Relaxed point defects in CsAlSe2 (C2/c)

Each is one defect in a periodic cell, named by the atoms that it adds and removes. Nearby atoms may have rearranged, and its site needn't be the most stable one. Unless it was free, the lattice is the bulk crystal's, which may come from another functional.

One Se vacancy (Al12Cs12Se23, charge +2), relaxed in r2SCAN:
47
Lattice="0 -12.7743 0 0.8881 -6.3872 -11.1586 11.7057 -6.3872 0.1377" pbc="T T T"
Se 9.818 -17.783 -10.571
Se 6.026 -11.54 -10.504
Al 8.031 -19.156 -9.742
Al 4.186 -12.821 -9.675
Cs 11.933 -20.778 -9.601
Cs 7.82 -14.7 -9.605
Cs 4.417 -8.375 -9.646
Al 11.631 -13.158 -9.53
Se 6.174 -17.907 -8.882
Se 2.401 -11.443 -8.853
Se 10.335 -11.4 -8.85
Se 1.051 -7.623 -7.876
Se 8.628 -20.466 -7.833
Se 4.75 -14.067 -7.712
Al 6.844 -19.131 -6.934
Cs 10.746 -17.329 -6.878
Al 2.978 -12.695 -6.903
Cs 6.871 -10.96 -6.883
Al 10.925 -12.642 -6.811
Cs 3.097 -17.232 -6.738
Se 9.138 -14.014 -6.083
Se 1.175 -14.01 -6.015
Se 5.09 -7.695 -6.01
Se 7.484 -17.834 -5.028
Se 3.599 -11.396 -4.969
Se 11.503 -11.416 -4.894
Cs 9.434 -8.271 -4.302
Cs 5.818 -14.585 -4.177
Al 9.676 -12.782 -4.093
Al 1.844 -12.722 -4.149
Cs 1.868 -8.169 -4.093
Al 5.721 -6.397 -4.103
Se 7.862 -11.455 -3.304
Se 3.952 -5.055 -3.19
Se 11.649 -17.829 -3.113
Se 10.217 -14.072 -2.158
Se 6.365 -7.664 -2.175
Se 2.423 -14.024 -2.132
Al 0.38 -13.09 -1.741
Cs 4.706 -10.877 -1.446
Cs 0.67 -4.686 -1.37
Cs 8.234 -17.243 -1.348
Al 8.411 -12.717 -1.345
Al 4.539 -6.393 -1.298
Se 6.584 -14.031 -0.535
Se 2.752 -7.759 -0.435
Se 10.427 -7.808 -0.42

One Se vacancy (Al12Cs12Se23, charge -2), relaxed in r2SCAN:
47
Lattice="0 -12.7743 0 0.8881 -6.3872 -11.1586 11.7057 -6.3872 0.1377" pbc="T T T"
Se 5.989 -11.471 -10.589
Se 9.877 -17.933 -10.537
Cs 8.462 -14.464 -9.767
Al 0.869 -6.325 -9.802
Cs 12.124 -21.165 -9.746
Al 8.056 -19.233 -9.684
Al 4.222 -12.842 -9.718
Cs 4.039 -8.273 -9.638
Se 2.37 -11.591 -8.883
Se 6.289 -17.858 -8.836
Se 10.523 -11.454 -8.743
Se 4.881 -14.101 -7.808
Se 8.652 -20.495 -7.745
Se 0.85 -7.953 -7.571
Cs 2.864 -17.534 -6.962
Cs 10.666 -17.333 -6.995
Al 6.86 -19.146 -6.902
Al 3.041 -12.824 -6.93
Cs 6.945 -10.949 -6.934
Al 10.876 -12.823 -6.843
Se 8.89 -13.987 -6.06
Se 5.078 -7.723 -6.051
Se 1.372 -14.263 -6.04
Se 3.593 -11.462 -5.061
Se 7.423 -17.844 -4.98
Se 11.365 -11.501 -4.852
Al 1.73 -12.758 -4.168
Cs 5.496 -14.591 -4.064
Al 9.53 -12.8 -4.097
Cs 1.656 -8.38 -4.057
Al 5.656 -6.426 -4.131
Cs 9.665 -8.195 -3.99
Se 11.48 -17.913 -3.659
Se 3.838 -5.122 -3.279
Se 7.732 -11.47 -3.217
Se 10.122 -14.103 -2.172
Se 6.28 -7.7 -2.206
Se 2.342 -13.703 -2.087
Cs 0.583 -4.292 -1.39
Cs 8.574 -17.383 -1.308
Al 8.34 -12.782 -1.314
Cs 4.44 -10.911 -1.266
Al 4.491 -6.368 -1.35
Al 0.521 -12.014 -1.245
Se 2.703 -7.702 -0.499
Se 10.575 -7.538 -0.466
Se 6.549 -14.116 -0.449

One Se vacancy (Al12Cs12Se23, charge -1, atomic moments summing to 0.3 μB), relaxed in r2SCAN:
47
Lattice="0 -12.7743 0 0.8881 -6.3872 -11.1586 11.7057 -6.3872 0.1377" pbc="T T T"
Se 5.959 -11.488 -10.568
Se 9.877 -17.91 -10.539
Cs 12.018 -21.031 -9.692
Al 8.067 -19.227 -9.695
Cs 8.302 -14.532 -9.728
Al 4.19 -12.853 -9.702
Al 12.361 -12.777 -9.736
Cs 4.068 -8.24 -9.692
Se 6.273 -17.871 -8.863
Se 2.37 -11.558 -8.851
Se 10.473 -11.443 -8.821
Se 4.823 -14.115 -7.776
Se 8.666 -20.474 -7.744
Se 0.877 -7.834 -7.748
Cs 2.906 -17.425 -6.974
Al 6.864 -19.132 -6.913
Cs 10.769 -17.33 -6.879
Al 3.016 -12.798 -6.899
Al 10.869 -12.771 -6.892
Cs 6.93 -10.948 -6.924
Se 8.961 -14.017 -6.082
Se 5.077 -7.701 -6.06
Se 1.29 -14.172 -5.997
Se 7.438 -17.837 -4.985
Se 3.606 -11.464 -5.011
Se 11.395 -11.484 -4.912
Cs 1.737 -8.273 -4.173
Cs 5.583 -14.604 -4.075
Al 9.58 -12.806 -4.12
Al 1.764 -12.744 -4.104
Al 5.662 -6.413 -4.132
Cs 9.65 -8.174 -4.02
Se 11.597 -17.828 -3.377
Se 3.844 -5.108 -3.272
Se 7.786 -11.475 -3.245
Se 10.173 -14.096 -2.189
Se 6.283 -7.678 -2.2
Se 2.364 -13.78 -2.049
Cs 4.547 -10.913 -1.355
Cs 0.584 -4.414 -1.403
Cs 8.508 -17.391 -1.276
Al 8.383 -12.775 -1.326
Al 4.472 -6.374 -1.342
Al 0.477 -12.371 -1.202
Se 6.594 -14.119 -0.468
Se 2.69 -7.729 -0.486
Se 10.462 -7.705 -0.458

One Al vacancy (Al11Cs12Se24, charge -3), relaxed in r2SCAN:
47
Lattice="0 -12.7743 0 0.8881 -6.3872 -11.1586 11.7057 -6.3872 0.1377" pbc="T T T"
Se 2.194 -17.679 -10.842
Se 5.963 -11.395 -10.58
Se 9.945 -17.936 -10.504
Al 4.203 -12.791 -9.754
Al 8.085 -19.172 -9.653
Cs 8.71 -14.479 -9.715
Cs 3.592 -8.085 -9.689
Cs 11.999 -21.155 -9.636
Se 2.356 -11.536 -8.899
Se 6.343 -17.756 -8.822
Se 10.099 -11.292 -8.547
Se 4.811 -14.107 -7.855
Se 8.685 -20.395 -7.7
Se 0.825 -7.878 -7.5
Cs 2.661 -17.479 -7.25
Al 3.023 -12.786 -6.974
Cs 6.947 -10.928 -6.964
Al 6.896 -19.043 -6.892
Al 10.823 -12.756 -6.903
Cs 10.801 -17.293 -6.767
Se 1.256 -14.131 -6.109
Se 5.092 -7.612 -6.073
Se 8.889 -14.041 -5.992
Se 3.648 -11.499 -5.064
Se 7.511 -17.817 -4.931
Se 11.367 -11.502 -4.817
Al 1.84 -12.823 -4.166
Cs 9.626 -8.24 -4.16
Cs 5.703 -14.607 -4.127
Al 9.561 -12.83 -4.078
Cs 1.78 -8.241 -4.097
Al 5.697 -6.365 -4.126
Se 11.74 -17.883 -3.289
Se 3.898 -5.028 -3.312
Se 7.765 -11.489 -3.183
Se 2.496 -14.052 -2.258
Se 6.291 -7.632 -2.187
Se 10.132 -14.146 -2.138
Cs 0.59 -4.51 -1.477
Al 4.502 -6.275 -1.359
Al 8.375 -12.786 -1.274
Al 0.579 -12.745 -1.337
Cs 4.447 -10.923 -1.28
Cs 8.725 -17.473 -0.995
Se 10.569 -7.864 -0.768
Se 2.698 -7.609 -0.554
Se 6.575 -14.09 -0.394

One Al vacancy (Al11Cs12Se24, charge -2, atomic moments summing to 0.6 μB), relaxed in r2SCAN:
47
Lattice="0 -12.7743 0 0.8881 -6.3872 -11.1586 11.7057 -6.3872 0.1377" pbc="T T T"
Se 9.888 -17.906 -10.578
Se 1.633 -17.791 -10.627
Se 6.022 -11.461 -10.552
Cs 8.611 -14.484 -9.765
Al 8.055 -19.177 -9.724
Al 4.24 -12.806 -9.679
Cs 12 -20.898 -9.635
Cs 3.681 -8.087 -9.646
Se 6.298 -17.802 -8.847
Se 2.425 -11.507 -8.825
Se 10.65 -11.397 -8.774
Se 8.686 -20.418 -7.781
Se 4.838 -14.099 -7.764
Se 1.003 -7.973 -7.384
Cs 2.752 -17.437 -7.105
Cs 6.995 -10.903 -7.002
Al 6.888 -19.086 -6.918
Al 3.053 -12.761 -6.885
Al 11.022 -12.833 -6.914
Cs 10.801 -17.281 -6.749
Se 8.952 -13.934 -6.155
Se 5.111 -7.66 -6.07
Se 1.28 -14.099 -6.011
Se 7.501 -17.841 -4.964
Se 3.67 -11.483 -4.963
Se 11.387 -11.459 -4.893
Cs 9.578 -8.238 -4.252
Al 9.561 -12.774 -4.167
Cs 5.71 -14.612 -4.123
Al 1.838 -12.771 -4.079
Al 5.697 -6.397 -4.126
Cs 1.829 -8.235 -4.011
Se 7.744 -11.466 -3.281
Se 3.911 -5.053 -3.269
Se 11.728 -17.83 -3.211
Se 10.103 -14.116 -2.24
Se 6.267 -7.696 -2.201
Se 2.436 -13.944 -2.095
Cs 0.592 -4.501 -1.5
Al 8.347 -12.758 -1.362
Al 0.372 -12.83 -1.335
Al 4.513 -6.329 -1.332
Cs 4.38 -10.907 -1.233
Cs 8.638 -17.444 -1.138
Se 10.381 -7.962 -0.879
Se 6.547 -14.072 -0.479
Se 2.7 -7.639 -0.468

One interstitial Se atom (Al12Cs12Se25, charge -2), loosely relaxed in r2SCAN:
49
Lattice="0 -12.7743 0 0.8881 -6.3872 -11.1586 11.7057 -6.3872 0.1377" pbc="T T T"
Se 5.934 -11.494 -10.654
Se 2.329 -17.992 -10.65
Se 9.619 -17.599 -10.351
Cs 8.123 -14.401 -9.799
Al 4.199 -12.875 -9.728
Al 12.116 -12.771 -9.675
Cs 4.204 -8.265 -9.745
Al 7.984 -19.163 -9.641
Cs 11.99 -20.758 -9.504
Se 10.51 -11.175 -8.973
Se 6.079 -17.972 -8.81
Se 2.482 -11.47 -8.8
Se 0.71 -7.694 -7.859
Se 4.773 -14.198 -7.836
Se 8.573 -20.514 -7.745
Cs 6.532 -10.745 -7.105
Al 10.684 -12.525 -6.983
Al 6.712 -19.265 -6.906
Cs 2.827 -17.439 -6.896
Cs 10.627 -17.277 -6.855
Al 3.041 -12.842 -6.921
Se 8.561 -13.319 -6.561
Se 1.231 -14.168 -6.096
Se 4.85 -7.774 -6.083
Se 7.411 -18.106 -4.969
Se 3.67 -11.589 -4.997
Se 11.39 -11.635 -4.894
Cs 6.022 -14.742 -4.289
Se 9.606 -15.464 -4.133
Al 9.595 -13.142 -4.103
Al 1.913 -12.959 -4.15
Cs 9.593 -8.436 -4.079
Al 5.578 -6.574 -4.149
Cs 1.477 -8.352 -4.016
Se 7.82 -11.643 -3.257
Se 3.833 -5.195 -3.291
Se 11.802 -18.091 -3.177
Se 2.625 -14.195 -2.237
Se 6.252 -7.804 -2.213
Se 10.618 -13.431 -1.599
Al 0.786 -12.891 -1.392
Cs 4.664 -11.063 -1.401
Al 4.458 -6.462 -1.376
Cs 8.646 -17.206 -1.321
Al 8.523 -12.564 -1.181
Cs 0.909 -4.389 -1.218
Se 2.712 -7.8 -0.459
Se 6.764 -14.085 -0.432
Se 10.621 -7.732 -0.41

One interstitial Se atom (Al12Cs12Se25, charge -1, atomic moments summing to 0.6 μB), loosely relaxed in r2SCAN:
49
Lattice="0 -12.7743 0 0.8881 -6.3872 -11.1586 11.7057 -6.3872 0.1377" pbc="T T T"
Se 2.244 -17.963 -10.625
Se 5.97 -11.496 -10.621
Se 9.77 -17.711 -10.389
Cs 8.066 -14.555 -9.822
Al 8.051 -19.185 -9.651
Al 4.199 -12.848 -9.729
Al 12.059 -12.793 -9.669
Cs 4.215 -8.255 -9.742
Cs 12.054 -20.908 -9.496
Se 10.377 -11.276 -8.94
Se 6.186 -17.929 -8.833
Se 2.452 -11.464 -8.834
Se 0.769 -7.702 -7.853
Se 4.764 -14.162 -7.821
Se 8.628 -20.51 -7.741
Al 10.693 -12.631 -6.988
Cs 6.697 -10.825 -7.013
Al 6.788 -19.225 -6.918
Cs 2.902 -17.402 -6.924
Al 3.021 -12.8 -6.932
Cs 10.693 -17.285 -6.841
Se 8.621 -13.614 -6.524
Se 1.211 -14.128 -6.093
Se 4.945 -7.747 -6.086
Se 7.434 -18.01 -4.986
Se 3.647 -11.55 -4.996
Se 11.36 -11.597 -4.938
Cs 5.879 -14.679 -4.194
Al 1.873 -12.907 -4.151
Al 5.62 -6.519 -4.151
Se 9.599 -15.315 -4.057
Al 9.581 -12.997 -4.114
Cs 1.62 -8.284 -4.115
Cs 9.603 -8.317 -4.079
Se 3.86 -5.151 -3.296
Se 11.786 -17.996 -3.159
Se 7.844 -11.592 -3.217
Se 2.531 -14.175 -2.237
Se 6.264 -7.771 -2.221
Se 10.564 -13.682 -1.658
Al 0.719 -12.852 -1.382
Cs 4.578 -11.024 -1.379
Al 4.478 -6.42 -1.369
Cs 8.502 -17.299 -1.305
Cs 0.754 -4.463 -1.296
Al 8.51 -12.662 -1.188
Se 2.715 -7.757 -0.481
Se 6.713 -14.088 -0.444
Se 10.57 -7.726 -0.417

One interstitial Cs atom (Al12Cs13Se24, charge +1), relaxed in r2SCAN:
49
Lattice="0 -12.7743 0 0.8881 -6.3872 -11.1586 11.7057 -6.3872 0.1377" pbc="T T T"
Se 5.925 -11.454 -10.658
Se 2.199 -17.893 -10.566
Se 10.076 -18.103 -10.32
Cs 8.307 -14.786 -10.038
Al 4.122 -12.803 -9.821
Cs 4.255 -8.205 -9.695
Cs 12.123 -21.053 -9.621
Al 8.109 -19.254 -9.583
Al 12.107 -12.849 -9.608
Se 6.408 -17.697 -8.951
Se 2.393 -11.409 -8.934
Se 10.365 -11.463 -8.756
Se 4.66 -14.165 -7.928
Se 0.928 -7.756 -7.817
Se 8.398 -20.505 -7.555
Cs 7.171 -11.697 -7.597
Cs 2.661 -17.078 -6.999
Al 2.991 -12.7 -7.031
Al 6.775 -18.846 -6.917
Cs 10.8 -17.306 -6.821
Al 10.873 -12.784 -6.806
Se 4.688 -6.993 -6.189
Se 1.147 -13.92 -6.12
Se 9.095 -14.132 -5.927
Se 3.668 -11.463 -5.086
Se 7.476 -17.647 -4.972
Cs 6.478 -9.518 -5.013
Se 11.396 -11.47 -4.87
Al 1.846 -12.725 -4.173
Cs 1.793 -8.13 -4.182
Al 5.529 -5.987 -4.18
Cs 5.734 -14.493 -4.052
Al 9.681 -12.87 -3.974
Cs 9.907 -8.044 -4.025
Se 3.761 -4.76 -3.215
Se 11.823 -17.728 -3.14
Se 7.985 -11.535 -2.934
Se 6.172 -7.466 -2.365
Se 2.434 -14.042 -2.276
Se 10.305 -14.213 -2.092
Al 0.689 -12.682 -1.384
Al 4.354 -6.224 -1.437
Cs 0.521 -4.521 -1.359
Cs 8.447 -17.342 -1.293
Cs 4.44 -10.971 -1.253
Al 8.55 -12.936 -1.11
Se 2.626 -7.643 -0.619
Se 10.587 -7.645 -0.431
Se 6.679 -14.195 -0.331

One interstitial Al atom (Al13Cs12Se24, charge +3), relaxed in r2SCAN:
49
Lattice="0 -12.7743 0 0.8881 -6.3872 -11.1586 11.7057 -6.3872 0.1377" pbc="T T T"
Se 9.978 -18.066 -10.899
Se 1.875 -17.704 -10.645
Se 5.961 -11.407 -10.513
Al 8.17 -19.195 -9.773
Cs 8.052 -14.577 -9.702
Al 4.211 -12.811 -9.741
Cs 4.225 -8.121 -9.73
Cs 12.09 -20.942 -9.645
Al 11.967 -12.822 -9.564
Se 2.462 -11.411 -8.959
Se 6.55 -17.704 -8.815
Se 10.157 -11.703 -8.431
Se 1.177 -7.726 -7.877
Se 8.886 -20.38 -7.804
Se 4.798 -14.046 -7.785
Cs 11.049 -17.41 -7.501
Cs 3.118 -17.259 -7.006
Al 2.989 -12.691 -7.022
Cs 6.771 -10.779 -6.973
Al 7.211 -18.961 -6.937
Al 11.129 -12.964 -6.704
Se 1.135 -14.002 -6.205
Se 5.446 -7.409 -5.963
Se 9.377 -14.616 -5.902
Se 3.514 -11.359 -5.099
Se 7.774 -17.64 -4.803
Se 11.535 -11.762 -4.695
Al 1.683 -12.654 -4.367
Cs 5.389 -14.518 -4.15
Cs 2.193 -8.133 -4.182
Al 9.634 -16.223 -4.078
Al 9.634 -12.986 -4.084
Cs 9.62 -8.366 -4.088
Al 5.879 -6.263 -3.944
Se 7.741 -11.744 -3.482
Se 11.517 -17.613 -3.361
Se 4.055 -4.953 -3.222
Se 9.882 -14.607 -2.259
Se 2.124 -13.787 -2.342
Se 6.41 -7.612 -2.102
Al 8.126 -12.945 -1.47
Al 0.349 -12.569 -1.375
Cs 4.415 -10.861 -1.3
Al 4.556 -6.292 -1.298
Cs 0.79 -4.376 -1.344
Cs 8.207 -17.397 -0.655
Se 2.734 -7.638 -0.55
Se 6.367 -14.091 -0.445
Se 10.375 -7.606 -0.387

One interstitial Al atom (Al13Cs12Se24, charge +2, atomic moments summing to 0.5 μB), relaxed in r2SCAN:
49
Lattice="0 -12.7743 0 0.8881 -6.3872 -11.1586 11.7057 -6.3872 0.1377" pbc="T T T"
Se 9.922 -17.92 -10.721
Se 1.896 -17.724 -10.625
Se 5.956 -11.434 -10.55
Al 8.122 -19.208 -9.78
Al 4.198 -12.821 -9.755
Cs 4.235 -8.152 -9.781
Cs 8.038 -14.669 -9.725
Cs 12.04 -20.958 -9.593
Al 11.961 -12.843 -9.597
Se 6.38 -17.83 -8.892
Se 2.425 -11.447 -8.949
Se 10.121 -11.728 -8.511
Se 8.769 -20.469 -7.853
Se 1.106 -7.767 -7.898
Se 4.799 -14.053 -7.795
Cs 10.971 -17.458 -7.285
Al 7.034 -19.088 -6.982
Cs 3.115 -17.29 -7.001
Al 2.997 -12.701 -7.004
Cs 6.8 -10.842 -6.957
Al 11.078 -12.946 -6.738
Se 1.169 -14.015 -6.149
Se 5.258 -7.566 -6.024
Se 9.372 -14.53 -5.749
Se 3.546 -11.365 -5.089
Se 7.679 -17.774 -5.016
Se 11.576 -11.594 -4.846
Al 1.726 -12.655 -4.303
Cs 2.092 -8.134 -4.193
Cs 5.52 -14.548 -4.143
Cs 9.613 -8.248 -4.11
Al 5.842 -6.311 -4.08
Al 9.76 -12.833 -4.028
Al 9.523 -16.089 -3.783
Se 7.852 -11.616 -3.395
Se 11.567 -17.618 -3.308
Se 4.029 -4.988 -3.276
Se 2.191 -13.824 -2.299
Se 6.385 -7.625 -2.175
Se 10.26 -14.22 -2.107
Al 8.324 -12.833 -1.398
Al 0.396 -12.562 -1.395
Cs 4.471 -10.879 -1.352
Al 4.549 -6.315 -1.351
Cs 0.731 -4.441 -1.365
Cs 8.222 -17.392 -0.727
Se 2.741 -7.669 -0.557
Se 6.526 -14.092 -0.537
Se 10.405 -7.615 -0.429

Se in place of one Cs atom (Al12Cs11Se25, charge +1), relaxed in r2SCAN:
48
Lattice="0 -12.7743 0 0.8881 -6.3872 -11.1586 11.7057 -6.3872 0.1377" pbc="T T T"
Se 2.172 -17.978 -10.634
Se 5.584 -11.464 -10.583
Se 10.243 -18.096 -10.375
Al 3.97 -13.078 -9.896
Cs 8.149 -14.49 -9.696
Cs 4.126 -8.148 -9.689
Al 8.198 -19.287 -9.612
Al 12.013 -12.816 -9.647
Se 2.033 -11.734 -9.03
Se 6.525 -17.808 -8.835
Se 10.253 -11.41 -8.845
Se 11.542 -19.333 -8.611
Se 4.674 -14.162 -7.901
Se 0.805 -7.693 -7.805
Se 8.907 -20.44 -7.662
Cs 2.845 -17.294 -7.064
Cs 6.912 -10.897 -7.06
Al 2.9 -12.882 -7.003
Al 10.744 -12.646 -6.886
Al 7.065 -19.044 -6.849
Cs 10.629 -16.89 -6.319
Se 1.031 -14.102 -6.2
Se 5.295 -7.681 -6.098
Se 8.822 -13.819 -6.033
Se 3.514 -11.497 -5.193
Se 7.538 -17.798 -4.88
Se 11.386 -11.413 -4.94
Cs 1.859 -8.177 -4.275
Al 1.72 -12.799 -4.247
Cs 5.728 -14.617 -4.106
Al 9.614 -12.738 -4.052
Al 5.738 -6.403 -4.116
Cs 9.585 -8.209 -3.968
Se 3.876 -5.111 -3.379
Se 11.736 -17.851 -3.123
Se 7.959 -11.416 -2.906
Se 2.39 -14.154 -2.401
Se 10.296 -14.232 -2.305
Se 6.291 -7.631 -2.14
Cs 0.656 -4.624 -1.586
Al 0.65 -12.834 -1.394
Cs 4.475 -10.977 -1.393
Al 4.379 -6.388 -1.418
Al 8.609 -12.997 -1.257
Cs 8.549 -17.32 -1.202
Se 2.599 -7.84 -0.714
Se 6.725 -14.151 -0.365
Se 10.554 -7.773 -0.396

Se in place of one Cs atom (Al12Cs11Se25, charge -1), relaxed in r2SCAN:
48
Lattice="0 -12.7743 0 0.8881 -6.3872 -11.1586 11.7057 -6.3872 0.1377" pbc="T T T"
Se 2.081 -17.964 -10.615
Se 9.813 -17.889 -10.576
Se 6.162 -11.477 -10.55
Se 11.374 -19.512 -9.852
Cs 4.248 -8.164 -9.752
Al 8.009 -19.302 -9.667
Cs 8.077 -14.546 -9.641
Al 11.983 -12.885 -9.621
Al 4.335 -12.749 -9.634
Se 6.269 -17.834 -8.894
Se 10.213 -11.517 -8.793
Se 2.787 -11.22 -8.672
Se 0.854 -7.773 -7.813
Se 8.509 -20.51 -7.714
Se 4.897 -14.077 -7.711
Cs 2.81 -17.203 -7.109
Al 6.78 -19.094 -6.907
Cs 10.895 -17.493 -6.924
Al 10.762 -12.795 -6.876
Al 3.124 -12.702 -6.858
Cs 6.812 -10.89 -6.887
Se 8.935 -14.105 -6.058
Se 1.281 -14.019 -6.105
Se 4.929 -7.575 -6.063
Se 7.47 -17.858 -4.981
Se 11.342 -11.476 -4.961
Se 3.686 -11.501 -4.855
Al 9.526 -12.798 -4.154
Cs 5.69 -14.677 -4.128
Al 1.855 -12.853 -4.119
Cs 1.781 -8.194 -4.13
Cs 9.629 -8.206 -4.089
Al 5.662 -6.389 -4.114
Se 7.718 -11.475 -3.268
Se 3.9 -5.066 -3.2
Se 11.753 -17.912 -3.144
Se 10.153 -14.075 -2.263
Se 2.387 -14.207 -2.219
Se 6.323 -7.708 -2.226
Al 0.609 -12.857 -1.369
Al 8.347 -12.834 -1.408
Cs 4.412 -10.929 -1.314
Al 4.575 -6.357 -1.296
Cs 0.615 -4.744 -1.193
Cs 8.642 -17.183 -1.098
Se 6.548 -14.097 -0.499
Se 10.495 -7.788 -0.399
Se 2.806 -7.661 -0.373

Se in place of one Cs atom (Al12Cs11Se25, charge -3), loosely relaxed in r2SCAN:
48
Lattice="0 -12.7743 0 0.8881 -6.3872 -11.1586 11.7057 -6.3872 0.1377" pbc="T T T"
Se 9.203 -17.253 -10.986
Se 2.21 -17.984 -10.625
Se 6.09 -11.435 -10.511
Se 10.684 -20.211 -10.174
Al 8.425 -19.349 -9.713
Cs 4.446 -8.134 -9.746
Cs 8.013 -14.416 -9.609
Al 12.08 -12.877 -9.639
Al 4.284 -12.737 -9.62
Se 6.432 -17.91 -8.822
Se 10.333 -11.511 -8.78
Se 2.696 -11.226 -8.679
Se 0.958 -7.812 -7.865
Se 4.86 -14.041 -7.687
Se 8.407 -20.623 -7.545
Cs 10.803 -17.626 -7.413
Cs 2.876 -17.194 -7.123
Al 10.862 -12.845 -6.91
Al 6.758 -19.126 -6.844
Al 3.086 -12.679 -6.835
Cs 6.864 -10.957 -6.792
Se 9.037 -14.171 -6.152
Se 1.241 -13.992 -6.114
Se 4.829 -7.527 -5.987
Se 11.425 -11.495 -5.031
Se 7.416 -17.841 -4.911
Se 3.688 -11.507 -4.837
Al 9.572 -12.811 -4.233
Al 1.84 -12.849 -4.114
Cs 1.778 -8.224 -4.085
Al 5.583 -6.319 -4.067
Cs 5.808 -14.621 -4.021
Cs 9.547 -8.246 -4.011
Se 7.813 -11.578 -3.338
Se 11.758 -17.898 -3.151
Se 3.806 -5.002 -3.154
Se 10.278 -14.107 -2.434
Se 2.381 -14.231 -2.247
Se 6.246 -7.637 -2.186
Al 0.658 -12.829 -1.384
Al 4.498 -6.296 -1.271
Cs 4.797 -10.933 -1.233
Al 8.651 -12.909 -1.078
Cs 8.774 -16.958 -0.916
Cs 0.265 -4.823 -0.896
Se 6.535 -14.05 -0.55
Se 10.521 -7.711 -0.42
Se 2.743 -7.633 -0.351

Se in place of one Cs atom (Al12Cs11Se25, charge -2, atomic moments summing to 0.6 μB), relaxed in r2SCAN:
48
Lattice="0 -12.7743 0 0.8881 -6.3872 -11.1586 11.7057 -6.3872 0.1377" pbc="T T T"
Se 2.292 -17.865 -10.536
Se 6.059 -11.52 -10.544
Se 10.596 -18.968 -9.936
Cs 8.145 -14.507 -9.654
Al 4.222 -12.812 -9.661
Cs 4.388 -8.161 -9.704
Al 12.151 -12.77 -9.583
Al 8.378 -19.528 -9.502
Se 6.739 -17.875 -8.781
Se 10.345 -11.459 -8.747
Se 2.623 -11.315 -8.736
Se 1.018 -7.726 -7.821
Se 4.794 -14.135 -7.744
Se 8.475 -20.829 -7.478
Cs 2.775 -17.201 -6.993
Al 10.862 -12.841 -6.885
Al 3.043 -12.727 -6.872
Cs 6.815 -11.111 -6.945
Al 6.894 -19.193 -6.816
Cs 10.829 -17.5 -6.779
Se 9.114 -14.301 -6.173
Se 4.876 -7.487 -6.075
Se 1.232 -14.029 -6.019
Se 11.314 -11.57 -4.916
Se 3.668 -11.47 -4.929
Se 7.513 -17.949 -4.849
Cs 5.612 -14.796 -4.162
Al 9.499 -12.992 -4.206
Al 1.871 -12.794 -4.091
Cs 1.771 -8.198 -4.08
Al 5.602 -6.383 -4.09
Cs 9.508 -8.468 -3.845
Se 7.502 -11.906 -3.611
Se 3.82 -5.064 -3.185
Se 11.816 -17.816 -3.089
Se 2.481 -14.097 -2.18
Se 10.159 -14.09 -2.226
Se 6.209 -7.732 -2.219
Al 8.385 -12.701 -1.374
Al 0.747 -12.704 -1.308
Al 4.472 -6.385 -1.297
Cs 4.708 -10.972 -1.227
Cs 8.582 -17.223 -1.129
Cs 0.485 -4.685 -1.149
Se 8.604 -10.517 -0.614
Se 6.648 -14.08 -0.405
Se 2.696 -7.695 -0.409
Se 10.637 -7.609 -0.361

Se in place of one Al atom (Al11Cs12Se25, charge +1), relaxed in r2SCAN:
48
Lattice="0 -12.7743 0 0.8881 -6.3872 -11.1586 11.7057 -6.3872 0.1377" pbc="T T T"
Se 2.056 -17.775 -10.777
Se 9.861 -17.844 -10.493
Se 6.05 -11.516 -10.539
Cs 4.296 -8.266 -9.766
Al 8.06 -19.205 -9.686
Al 4.224 -12.819 -9.709
Cs 11.997 -20.876 -9.632
Cs 7.996 -14.654 -9.635
Se 11.999 -12.833 -9.631
Se 6.242 -17.893 -8.852
Se 2.432 -11.449 -8.897
Se 10.239 -11.388 -8.627
Se 8.629 -20.528 -7.778
Se 4.787 -14.094 -7.768
Se 0.946 -7.676 -7.62
Al 2.991 -12.739 -6.965
Al 6.847 -19.163 -6.916
Cs 10.75 -17.358 -6.868
Cs 3.046 -17.292 -6.848
Cs 6.768 -10.951 -6.814
Al 10.819 -12.733 -6.688
Se 1.176 -14.075 -6.153
Se 9.009 -14.06 -5.961
Se 5.047 -7.695 -6.039
Se 7.474 -17.865 -5.011
Se 3.573 -11.46 -5.027
Se 11.438 -11.458 -4.811
Al 1.78 -12.804 -4.233
Cs 9.559 -8.241 -4.221
Cs 5.697 -14.602 -4.12
Al 5.698 -6.425 -4.118
Al 9.613 -12.802 -4.006
Cs 1.848 -8.237 -4.022
Se 11.671 -17.832 -3.292
Se 7.83 -11.446 -3.204
Se 3.929 -5.081 -3.224
Se 2.371 -14.074 -2.281
Se 6.341 -7.704 -2.198
Se 10.212 -14.081 -2.09
Al 0.574 -12.727 -1.555
Cs 8.338 -17.286 -1.389
Cs 4.62 -10.95 -1.419
Cs 0.639 -4.585 -1.364
Al 8.407 -12.735 -1.272
Al 4.549 -6.387 -1.321
Se 10.435 -7.656 -0.621
Se 6.602 -14.081 -0.475
Se 2.76 -7.744 -0.464
